Relaxed structures from a DFT study of the coincidence interface of tetragonal MoSi2(110) with O-terminated α-quartz SiO2(0001)

They can include metastable forms and reference structures, such as a clean host or a free molecule. Learned potentials proposed many of the starting structures, and made any amorphous part.

A periodic cell (Mo47O84Si129), relaxed in r2SCAN with the first 48 atoms held:
260
Lattice="13.5521 0 0 6.7438 11.755 0 -0.2335 0.089 22.9267" pbc="T T T"
Si 11.756 2.925 0.214
Si 16.516 5.208 0.899
Si 14.206 8.975 0.927
Si 11.933 5.32 1.021
Si 16.353 10.419 0.982
Si 7.395 2.476 1.091
Si 7.378 5.059 1.14
Si 7.354 10.395 1.106
Si 11.919 10.469 1.121
Si 9.69 6.48 1.168
Si 2.939 2.711 1.313
Mo 14.16 3.919 1.349
Mo 16.52 7.82 1.323
Mo 9.691 11.632 1.282
Mo 9.672 3.852 1.388
Si 14.221 6.475 1.429
Mo 7.372 7.801 1.385
Mo 18.681 11.581 1.367
Mo 14.148 11.671 1.421
Si 5.207 1.284 1.491
Mo 5.17 3.839 1.467
Si 5.196 6.381 1.5
Mo 11.906 7.844 1.46
Si 9.777 9.135 1.509
Si 9.551 1.259 1.564
Si 18.684 9.075 1.608
Si 13.561 1.619 1.752
Si 11.735 5.017 21.032
Si 16.52 6.663 21.277
Si 7.005 3.799 21.391
Si 12.997 10.16 21.355
Si 10.858 0.272 21.491
Si 2.146 1.629 21.512
O 11.549 3.495 21.546
Si 7.978 8.313 21.6
O 2.802 5.294 22.137
O 13.618 8.91 22.173
O 2.365 0.235 22.283
O 7.434 2.557 22.335
O 11.591 6.006 22.309
O 16.378 7.924 22.254
O 6.739 5.064 22.386
O 17.234 10.795 22.498
O 12.468 11.173 22.53
O 11.331 1.356 22.646
O 7.2 9.367 22.616
O 1.94 2.75 22.702
O 8.478 7.139 22.655
Mo 1.808 1.889 3.527
Si 10.814 4.507 3.502
Si 15.318 4.535 3.545
Si 8.559 11.041 3.534
Si 17.556 11.037 3.536
Si 4.038 0.568 3.588
Mo 10.843 1.876 3.633
Si 4.056 3.234 3.611
Si 8.584 3.21 3.559
Si 13.057 3.312 3.575
Si 6.31 4.486 3.571
Mo 8.565 5.831 3.582
Mo 13.082 5.846 3.609
Si 6.316 7.118 3.62
Si 10.83 7.134 3.588
Si 15.361 7.15 3.568
Si 8.52 8.414 3.582
Si 13.068 8.457 3.561
Si 13.078 11.025 3.552
Si 13.079 0.476 3.714
Si 8.541 0.556 3.654
Mo 6.298 1.898 3.654
Mo 4.043 5.835 3.658
Si 17.539 8.423 3.667
Mo 6.302 9.733 3.657
Mo 10.796 9.75 3.661
Mo 15.335 9.732 3.653
Si 5.202 1.255 5.834
Si 2.905 2.557 5.832
Mo 14.216 3.855 5.839
Si 7.455 5.177 5.838
Si 9.675 6.46 5.823
Si 14.192 6.474 5.835
Si 9.697 9.092 5.841
Si 14.213 9.1 5.843
Mo 9.663 11.72 5.847
Si 0.684 1.268 5.855
Si 9.73 1.266 5.854
Si 7.449 2.561 5.868
Si 11.954 2.566 5.865
Mo 5.179 3.868 5.869
Mo 9.706 3.867 5.858
Si 2.917 5.181 5.889
Si 11.958 5.175 5.862
Si 5.158 6.466 5.865
Mo 7.43 7.773 5.871
Mo 11.948 7.777 5.867
Mo 16.456 7.776 5.899
Si 5.176 9.083 5.873
Si 7.429 10.377 5.871
Si 11.943 10.391 5.869
Si 16.441 10.386 5.857
Mo 14.194 11.704 5.879
Mo 18.713 11.699 5.885
Si 4.058 0.592 8.075
Si 8.59 0.618 8.118
Si 13.073 0.606 8.119
Mo 1.794 1.919 8.097
Mo 6.326 1.903 8.105
Mo 10.836 1.929 8.116
Si 4.067 3.222 8.09
Si 6.309 4.527 8.114
Mo 4.05 5.839 8.144
Mo 8.572 5.819 8.122
Mo 13.097 5.808 8.132
Si 10.831 7.116 8.096
Si 15.345 7.155 8.143
Si 8.56 8.427 8.075
Si 13.082 8.437 8.126
Mo 6.312 9.722 8.089
Mo 10.809 9.736 8.105
Mo 15.331 9.768 8.141
Si 8.545 11.05 8.118
Si 13.07 11.062 8.149
Si 17.599 11.064 8.148
Si 8.606 3.221 8.153
Si 13.082 3.21 8.173
Si 10.831 4.495 8.189
Si 15.349 4.521 8.164
Si 6.268 7.105 8.184
Si 17.593 8.439 8.153
Mo 5.203 3.928 10.243
Si 0.643 1.274 10.315
Si 5.148 1.317 10.31
Si 2.97 2.49 10.287
Si 9.712 6.454 10.344
Mo 7.454 7.753 10.327
Mo 11.971 7.763 10.305
Mo 9.616 11.694 10.286
Mo 18.748 11.743 10.285
Si 9.821 1.297 10.401
Si 7.397 2.572 10.366
Mo 14.338 3.838 10.433
Si 7.455 5.113 10.378
Si 12.057 5.078 10.407
Si 2.998 5.278 10.448
Si 14.212 6.492 10.369
Mo 16.481 7.863 10.386
Si 5.232 9.137 10.378
Si 9.75 9.072 10.36
Si 14.193 9.153 10.406
Si 7.384 10.357 10.357
Si 11.865 10.398 10.403
Si 16.423 10.492 10.38
Mo 14.136 11.757 10.35
Mo 9.73 3.877 10.459
Mo 5.241 6.492 10.982
Mo 12.04 2.466 11.389
Si 7.512 6.772 12.535
Si 8.94 11.344 12.536
Si 6.722 0.556 12.575
O 9.837 3.817 12.593
Si 15.541 3.915 12.559
Si 12.292 7.593 12.628
Si 16.605 8.8 12.588
O 3.389 3.17 13.048
O 5.363 1.299 13.139
O 12.506 1.942 13.194
O 5.95 6.777 13.245
O 13.592 7.004 13.414
O 9.604 10.18 13.443
O 7.577 11.742 13.353
O 8.44 5.906 13.542
O 17.983 8.965 13.497
O 15.533 9.654 13.475
O 15.23 4.907 13.808
O 11.302 8.088 13.817
O 7.562 0.246 13.932
Si 9.257 4.506 13.91
Si 4.444 2.346 13.985
Si 13.381 0.982 14.168
Si 5.385 7.929 14.293
Si 14.296 6.035 14.503
Si 10.451 9.295 14.476
Si 15.163 10.78 14.577
O 5.472 3.343 14.731
O 8.153 3.587 14.719
O 10.473 4.898 14.926
O 6.698 8.671 14.884
O 3.499 1.509 15
O 12.371 0.108 15.086
O 14.382 1.845 15.123
O 11.522 10.289 15.169
O 16.496 11.392 15.216
O 13.124 5.306 15.323
O 15.308 6.942 15.388
O 4.468 7.204 15.393
O 9.372 8.604 15.447
Si 6.821 3.478 15.641
O 14.186 10.085 15.654
Si 2.214 1.747 15.97
Si 11.665 5.087 15.998
Si 7.866 8.616 16.027
Si 17.835 11.693 16.06
Si 16.668 7.016 16.272
Si 12.699 10.199 16.282
O 6.634 4.823 16.517
O 6.908 2.188 16.622
O 2.385 3.156 16.717
O 7.665 7.249 16.815
O 10.841 1.293 16.9
O 11.816 3.765 16.918
O 11.348 6.4 16.892
O 2.21 0.503 16.993
O 3.317 5.626 17.046
O 7.745 9.897 16.987
O 12.438 8.855 17.105
O 18.095 10.436 17.052
O 12.61 11.536 17.167
O 16.531 8.287 17.26
Si 7.249 5.893 17.555
Si 6.525 1.123 17.781
Si 11.294 2.536 17.825
Si 2.671 4.339 17.77
Si 11.941 7.533 17.877
Si 8.425 11.035 17.907
Si 17.336 9.434 18.082
O 8.607 5.279 18.173
O 14.812 4.782 18.414
O 7.911 0.714 18.525
O 6.111 6.279 18.636
O 13.261 6.97 18.611
O 10.012 3.063 18.665
O 5.402 1.731 18.774
O 12.491 2.017 18.793
O 3.745 3.824 18.846
O 9.67 10.44 18.762
O 7.243 11.577 18.849
O 10.746 8.004 18.866
O 16.258 10.308 18.927
O 4.92 8.702 18.98
Si 9.362 4.407 19.298
Si 14.182 5.907 19.398
Si 15.344 11.474 19.602
Si 13.252 0.919 19.71
Si 4.549 2.736 19.717
Si 5.564 7.382 19.692
Si 10.351 9.319 19.726
O 10.57 5.289 19.934
O 15.394 6.693 20.104
O 8.236 4.038 20.384
O 13.218 5.136 20.426
O 11.713 9.839 20.416
O 14.146 10.824 20.449
O 9.577 0.6 20.57
O 0.778 1.674 20.645
O 3.453 1.936 20.6
O 5.614 3.515 20.635
O 4.438 6.677 20.584
O 6.87 7.818 20.555
O 18.899 11.82 20.559
O 9.254 8.918 20.849

A periodic cell (Mo47O84Si129), relaxed in r2SCAN with the first 48 atoms held:
260
Lattice="13.5521 0 0 6.7438 11.755 0 -0.2335 0.089 22.9267" pbc="T T T"
Si 11.756 2.925 0.214
Si 16.516 5.208 0.899
Si 14.206 8.975 0.927
Si 11.933 5.32 1.021
Si 16.353 10.419 0.982
Si 7.395 2.476 1.091
Si 7.378 5.059 1.14
Si 7.354 10.395 1.106
Si 11.919 10.469 1.121
Si 9.69 6.48 1.168
Si 2.939 2.711 1.313
Mo 14.16 3.919 1.349
Mo 16.52 7.82 1.323
Mo 9.691 11.632 1.282
Mo 9.672 3.852 1.388
Si 14.221 6.475 1.429
Mo 7.372 7.801 1.385
Mo 18.681 11.581 1.367
Mo 14.148 11.671 1.421
Si 5.207 1.284 1.491
Mo 5.17 3.839 1.467
Si 5.196 6.381 1.5
Mo 11.906 7.844 1.46
Si 9.777 9.135 1.509
Si 9.551 1.259 1.564
Si 18.684 9.075 1.608
Si 13.561 1.619 1.752
Si 11.735 5.017 21.032
Si 16.52 6.663 21.277
Si 7.005 3.799 21.391
Si 12.997 10.16 21.355
Si 10.858 0.272 21.491
Si 2.146 1.629 21.512
O 11.549 3.495 21.546
Si 7.978 8.313 21.6
O 2.802 5.294 22.137
O 13.618 8.91 22.173
O 2.365 0.235 22.283
O 7.434 2.557 22.335
O 11.591 6.006 22.309
O 16.378 7.924 22.254
O 6.739 5.064 22.386
O 17.234 10.795 22.498
O 12.468 11.173 22.53
O 11.331 1.356 22.646
O 7.2 9.367 22.616
O 1.94 2.75 22.702
O 8.478 7.139 22.655
Mo 1.804 1.885 3.531
Si 10.808 4.504 3.502
Si 15.312 4.53 3.54
Si 8.555 11.037 3.534
Si 13.072 11.022 3.546
Si 17.552 11.035 3.529
Si 4.032 0.563 3.589
Mo 10.837 1.873 3.634
Si 4.053 3.23 3.611
Si 8.578 3.206 3.556
Si 13.052 3.309 3.572
Si 6.306 4.482 3.573
Mo 8.559 5.826 3.586
Mo 13.077 5.842 3.608
Si 6.315 7.116 3.622
Si 10.823 7.13 3.585
Si 15.358 7.146 3.564
Si 8.516 8.411 3.58
Si 13.061 8.453 3.555
Mo 15.328 9.729 3.648
Si 13.074 0.473 3.711
Si 8.535 0.553 3.653
Mo 6.293 1.891 3.659
Mo 4.04 5.833 3.66
Si 17.535 8.421 3.664
Mo 6.298 9.729 3.661
Mo 10.79 9.745 3.665
Si 5.196 1.249 5.834
Si 9.721 1.261 5.849
Si 2.898 2.548 5.832
Mo 14.207 3.85 5.842
Si 7.448 5.167 5.839
Si 9.665 6.454 5.825
Si 14.18 6.468 5.824
Si 9.682 9.084 5.844
Si 14.203 9.088 5.815
Si 16.436 10.379 5.846
Si 0.678 1.263 5.853
Si 7.439 2.557 5.871
Si 11.942 2.561 5.865
Mo 5.172 3.859 5.876
Mo 9.697 3.86 5.858
Si 2.906 5.171 5.871
Si 11.947 5.168 5.851
Si 5.154 6.459 5.856
Mo 7.422 7.766 5.88
Mo 11.935 7.769 5.866
Mo 16.448 7.776 5.902
Si 5.169 9.08 5.871
Si 7.419 10.369 5.88
Si 11.931 10.383 5.869
Mo 9.656 11.712 5.855
Mo 14.19 11.691 5.891
Mo 18.705 11.693 5.883
Si 4.04 0.579 8.069
Si 8.587 0.625 8.127
Si 13.067 0.608 8.109
Mo 1.775 1.907 8.108
Mo 6.318 1.896 8.121
Mo 10.816 1.932 8.114
Si 4.058 3.218 8.104
Si 6.298 4.507 8.133
Mo 4.028 5.826 8.127
Mo 8.557 5.803 8.138
Mo 13.081 5.805 8.127
Si 6.302 7.114 8.145
Si 10.814 7.115 8.092
Si 15.324 7.121 8.112
Si 8.548 8.41 8.131
Si 13.064 8.431 8.108
Mo 6.296 9.712 8.103
Mo 10.799 9.73 8.109
Mo 15.315 9.758 8.137
Si 8.532 11.033 8.122
Si 13.044 11.052 8.134
Si 17.606 11.075 8.124
Si 8.59 3.219 8.158
Si 13.07 3.205 8.169
Si 10.817 4.493 8.177
Si 15.32 4.503 8.153
Si 17.589 8.436 8.166
Si 0.611 1.244 10.334
Si 5.117 1.274 10.277
Si 2.93 2.458 10.297
Mo 5.152 3.852 10.26
Si 9.718 6.448 10.342
Mo 11.979 7.765 10.312
Mo 9.606 11.678 10.294
Mo 18.703 11.745 10.272
Si 9.789 1.291 10.444
Si 7.381 2.582 10.388
Mo 14.299 3.814 10.442
Mo 9.736 3.869 10.437
Si 7.463 5.123 10.394
Si 12.038 5.089 10.392
Si 2.977 5.204 10.38
Si 5.127 6.466 10.4
Si 14.205 6.465 10.357
Mo 7.454 7.746 10.354
Mo 16.434 7.808 10.375
Si 9.728 9.044 10.387
Si 5.251 9.139 10.444
Si 14.144 9.119 10.445
Si 7.385 10.35 10.371
Si 11.837 10.382 10.401
Mo 16.437 10.387 10.4
Mo 14.131 11.738 10.379
Mo 12.037 2.502 11.422
Si 15.606 3.944 12.521
Si 6.728 0.568 12.598
O 9.996 3.731 12.583
Si 7.614 6.785 12.571
Si 12.311 7.58 12.641
Si 16.69 8.688 12.635
Si 8.95 11.355 12.551
O 3.505 3.248 12.985
O 5.39 1.315 13.174
O 12.53 1.997 13.236
O 8.727 5.928 13.403
O 13.612 6.993 13.426
O 7.605 11.794 13.364
O 6.277 6.697 13.538
O 18.097 8.776 13.478
O 15.674 9.66 13.48
O 9.619 10.207 13.472
O 15.284 4.914 13.782
O 11.348 8.127 13.823
O 7.623 0.237 13.908
Si 9.41 4.5 13.866
Si 4.493 2.408 13.986
Si 13.4 1.021 14.189
Si 5.531 7.866 14.382
Si 14.375 6.049 14.5
Si 10.476 9.314 14.491
Si 15.225 10.772 14.567
O 5.55 3.385 14.716
O 8.232 3.663 14.674
O 10.62 4.867 14.899
O 3.509 1.604 14.987
O 6.714 8.802 14.982
O 12.39 0.125 15.087
O 14.395 1.862 15.17
O 11.535 10.315 15.188
O 15.422 6.967 15.331
O 16.515 11.405 15.266
O 13.245 5.326 15.384
O 4.586 7.191 15.498
O 9.407 8.597 15.45
Si 6.906 3.554 15.614
O 14.206 10.06 15.594
Si 2.243 1.828 15.988
Si 11.761 5.12 16.011
Si 7.916 8.694 16.069
Si 17.867 11.738 16.079
Si 16.734 7.064 16.291
Si 12.744 10.235 16.267
O 6.708 4.912 16.466
O 6.992 2.282 16.627
O 2.41 3.265 16.678
O 11.402 6.468 16.841
O 10.878 1.372 16.865
O 7.691 7.352 16.9
O 11.876 3.837 16.987
O 7.868 10.008 16.981
O 2.293 0.629 17.065
O 3.317 5.714 17.142
O 12.488 8.926 17.148
O 18.136 10.52 17.115
O 12.695 11.612 17.091
O 16.549 8.376 17.216
Si 7.272 5.956 17.56
Si 6.567 1.194 17.756
Si 11.314 2.585 17.835
Si 2.667 4.395 17.793
Si 11.955 7.585 17.869
Si 8.493 11.135 17.938
Si 17.351 9.485 18.091
O 8.618 5.324 18.187
O 14.789 4.803 18.417
O 7.922 0.764 18.546
O 6.107 6.287 18.63
O 13.243 7 18.642
O 5.404 1.775 18.723
O 10.009 3.093 18.652
O 12.481 2.039 18.82
O 10.723 8.048 18.819
O 9.712 10.526 18.817
O 7.265 11.628 18.849
O 3.72 3.839 18.87
O 16.254 10.338 18.936
O 4.911 8.713 18.988
Si 9.359 4.429 19.299
Si 14.17 5.926 19.408
Si 15.338 11.502 19.611
Si 13.249 0.938 19.723
Si 4.544 2.74 19.709
Si 5.56 7.389 19.69
Si 10.351 9.339 19.726
O 10.569 5.304 19.94
O 15.391 6.702 20.108
O 8.231 4.044 20.378
O 13.218 5.141 20.434
O 11.72 9.814 20.426
O 14.135 10.841 20.446
O 9.572 0.617 20.586
O 3.453 1.922 20.587
O 5.612 3.503 20.639
O 4.436 6.676 20.58
O 6.865 7.817 20.559
O 18.898 11.819 20.555
O 0.766 1.69 20.668
O 9.247 8.917 20.835

A periodic cell (Mo47O84Si129), relaxed in r2SCAN with the first 48 atoms held:
260
Lattice="13.5521 0 0 6.7438 11.755 0 -0.2335 0.089 22.9267" pbc="T T T"
Si 11.756 2.925 0.214
Si 16.516 5.208 0.899
Si 14.206 8.975 0.927
Si 11.933 5.32 1.021
Si 16.353 10.419 0.982
Si 7.395 2.476 1.091
Si 7.378 5.059 1.14
Si 7.354 10.395 1.106
Si 11.919 10.469 1.121
Si 9.69 6.48 1.168
Si 2.939 2.711 1.313
Mo 14.16 3.919 1.349
Mo 16.52 7.82 1.323
Mo 9.691 11.632 1.282
Mo 9.672 3.852 1.388
Si 14.221 6.475 1.429
Mo 7.372 7.801 1.385
Mo 18.681 11.581 1.367
Mo 14.148 11.671 1.421
Si 5.207 1.284 1.491
Mo 5.17 3.839 1.467
Si 5.196 6.381 1.5
Mo 11.906 7.844 1.46
Si 9.777 9.135 1.509
Si 9.551 1.259 1.564
Si 18.684 9.075 1.608
Si 13.561 1.619 1.752
Si 11.735 5.017 21.032
Si 16.52 6.663 21.277
Si 7.005 3.799 21.391
Si 12.997 10.16 21.355
Si 10.858 0.272 21.491
Si 2.146 1.629 21.512
O 11.549 3.495 21.546
Si 7.978 8.313 21.6
O 2.802 5.294 22.137
O 13.618 8.91 22.173
O 2.365 0.235 22.283
O 7.434 2.557 22.335
O 11.591 6.006 22.309
O 16.378 7.924 22.254
O 6.739 5.064 22.386
O 17.234 10.795 22.498
O 12.468 11.173 22.53
O 11.331 1.356 22.646
O 7.2 9.367 22.616
O 1.94 2.75 22.702
O 8.478 7.139 22.655
Mo 1.804 1.885 3.532
Si 10.812 4.502 3.506
Si 15.314 4.529 3.545
Si 8.556 11.037 3.535
Si 13.075 11.02 3.55
Si 17.554 11.032 3.534
Si 4.034 0.564 3.589
Mo 10.841 1.87 3.634
Si 4.053 3.229 3.612
Si 8.581 3.205 3.558
Si 13.054 3.307 3.575
Si 6.307 4.481 3.574
Mo 8.562 5.826 3.583
Mo 13.079 5.84 3.612
Si 6.316 7.114 3.621
Si 10.826 7.129 3.587
Si 15.357 7.145 3.566
Si 8.519 8.41 3.58
Si 13.065 8.452 3.562
Si 13.076 0.473 3.715
Si 8.538 0.551 3.654
Mo 6.294 1.892 3.656
Mo 4.04 5.83 3.656
Si 17.535 8.418 3.671
Mo 6.3 9.729 3.659
Mo 10.793 9.745 3.663
Mo 15.33 9.728 3.653
Si 5.198 1.247 5.835
Si 2.9 2.547 5.836
Mo 14.208 3.848 5.846
Si 7.452 5.163 5.837
Si 9.672 6.448 5.823
Si 5.153 6.46 5.849
Si 14.185 6.468 5.841
Si 9.687 9.082 5.843
Si 14.21 9.089 5.844
Si 0.678 1.26 5.86
Si 9.725 1.257 5.854
Si 7.444 2.551 5.871
Si 11.948 2.558 5.867
Mo 5.173 3.858 5.873
Mo 9.703 3.857 5.857
Si 2.906 5.174 5.875
Si 11.956 5.167 5.877
Mo 7.428 7.763 5.874
Mo 11.942 7.767 5.868
Mo 16.449 7.769 5.9
Si 5.171 9.078 5.873
Si 7.421 10.367 5.878
Si 11.937 10.382 5.867
Si 16.436 10.377 5.853
Mo 9.657 11.712 5.852
Mo 14.188 11.694 5.882
Mo 18.708 11.691 5.887
Si 4.047 0.579 8.072
Si 8.58 0.604 8.114
Si 13.065 0.592 8.126
Mo 1.789 1.9 8.109
Mo 6.323 1.901 8.115
Mo 10.823 1.914 8.114
Si 4.062 3.214 8.107
Si 6.302 4.503 8.127
Si 15.321 4.51 8.148
Mo 4.04 5.83 8.118
Mo 8.566 5.792 8.126
Si 6.31 7.107 8.136
Si 10.819 7.113 8.095
Si 8.559 8.407 8.116
Si 13.074 8.417 8.117
Si 17.574 8.428 8.127
Mo 6.295 9.701 8.108
Mo 10.802 9.729 8.097
Mo 15.333 9.752 8.147
Si 8.535 11.028 8.122
Si 13.056 11.048 8.141
Si 8.598 3.21 8.155
Si 13.07 3.191 8.2
Si 10.831 4.487 8.183
Mo 13.093 5.819 8.155
Si 15.295 7.12 8.179
Si 17.596 11.055 8.154
Si 0.634 1.237 10.328
Si 5.134 1.258 10.28
Si 2.944 2.463 10.306
Mo 5.153 3.857 10.268
Si 9.716 6.449 10.337
Mo 7.478 7.727 10.329
Mo 11.962 7.759 10.326
Mo 9.61 11.672 10.296
Mo 14.126 11.734 10.345
Mo 18.734 11.728 10.295
Si 9.802 1.294 10.387
Si 7.387 2.568 10.383
Mo 14.31 3.83 10.421
Mo 9.745 3.868 10.447
Si 12.062 5.05 10.375
Si 7.482 5.117 10.377
Si 2.983 5.255 10.364
Si 5.159 6.471 10.391
Mo 16.413 7.819 10.389
Si 9.73 9.04 10.369
Si 5.261 9.116 10.398
Si 14.16 9.126 10.362
Si 7.38 10.329 10.38
Si 11.851 10.379 10.395
Si 16.4 10.475 10.386
Mo 14.298 6.447 11.035
Mo 12.046 2.404 11.388
Si 15.626 3.984 12.492
Si 6.748 0.577 12.563
O 9.932 3.767 12.583
Si 7.57 6.807 12.554
Si 12.255 7.589 12.632
Si 16.656 8.792 12.578
Si 8.982 11.3 12.554
O 3.569 3.333 12.926
O 5.409 1.351 13.132
O 12.576 1.923 13.194
O 13.67 6.807 13.185
O 8.64 5.942 13.429
O 18.072 8.883 13.412
O 9.687 10.105 13.402
O 7.657 11.712 13.422
O 6.203 6.755 13.484
O 15.618 9.656 13.491
O 7.606 0.258 13.908
Si 4.495 2.434 13.94
Si 9.343 4.516 13.869
O 15.25 4.771 13.884
O 11.488 8.094 13.963
Si 13.418 0.958 14.186
Si 5.48 7.938 14.325
Si 14.358 5.982 14.471
Si 10.496 9.28 14.512
Si 15.188 10.788 14.569
O 5.523 3.386 14.736
O 8.194 3.65 14.679
O 3.468 1.628 14.901
O 10.541 4.896 14.913
O 6.683 8.825 14.96
O 12.372 0.084 15.065
O 14.368 1.826 15.185
O 11.485 10.332 15.232
O 13.141 5.417 15.329
O 15.357 6.974 15.269
O 16.492 11.405 15.259
O 4.502 7.263 15.413
O 9.382 8.565 15.419
Si 6.879 3.537 15.627
O 14.168 10.079 15.598
Si 2.24 1.809 15.958
Si 11.692 5.134 16.01
Si 7.89 8.684 16.042
Si 17.854 11.717 16.067
Si 16.678 7.073 16.237
Si 12.714 10.235 16.291
O 6.688 4.887 16.492
O 6.973 2.255 16.624
O 2.403 3.226 16.688
O 10.892 1.349 16.865
O 11.872 3.823 16.938
O 11.349 6.449 16.889
O 7.649 7.338 16.859
O 2.331 0.588 17.013
O 3.287 5.696 17.043
O 7.869 9.987 16.972
O 12.469 8.901 17.139
O 18.108 10.483 17.087
O 12.67 11.593 17.142
O 16.496 8.352 17.209
Si 7.259 5.952 17.559
Si 6.553 1.188 17.772
Si 11.313 2.584 17.816
Si 2.667 4.393 17.763
Si 11.937 7.576 17.886
Si 8.494 11.13 17.914
Si 17.318 9.462 18.074
O 8.614 5.346 18.192
O 14.795 4.816 18.397
O 7.916 0.769 18.553
O 10.005 3.108 18.618
O 6.1 6.29 18.632
O 13.236 6.996 18.642
O 5.395 1.788 18.731
O 12.477 2.06 18.818
O 3.733 3.872 18.848
O 10.714 8.052 18.838
O 9.698 10.527 18.819
O 7.261 11.659 18.801
O 16.237 10.332 18.921
O 4.882 8.696 18.972
Si 9.355 4.434 19.292
Si 14.171 5.924 19.403
Si 15.334 11.499 19.608
Si 13.246 0.948 19.709
Si 4.537 2.765 19.704
Si 5.554 7.392 19.69
Si 10.345 9.35 19.734
O 10.569 5.3 19.939
O 15.393 6.699 20.105
O 8.229 4.036 20.37
O 13.218 5.135 20.426
O 11.718 9.827 20.424
O 14.136 10.837 20.445
O 6.863 7.833 20.55
O 18.895 11.827 20.543
O 9.573 0.611 20.581
O 3.439 1.948 20.576
O 5.607 3.516 20.64
O 4.439 6.677 20.588
O 0.766 1.681 20.665
O 9.247 8.927 20.847
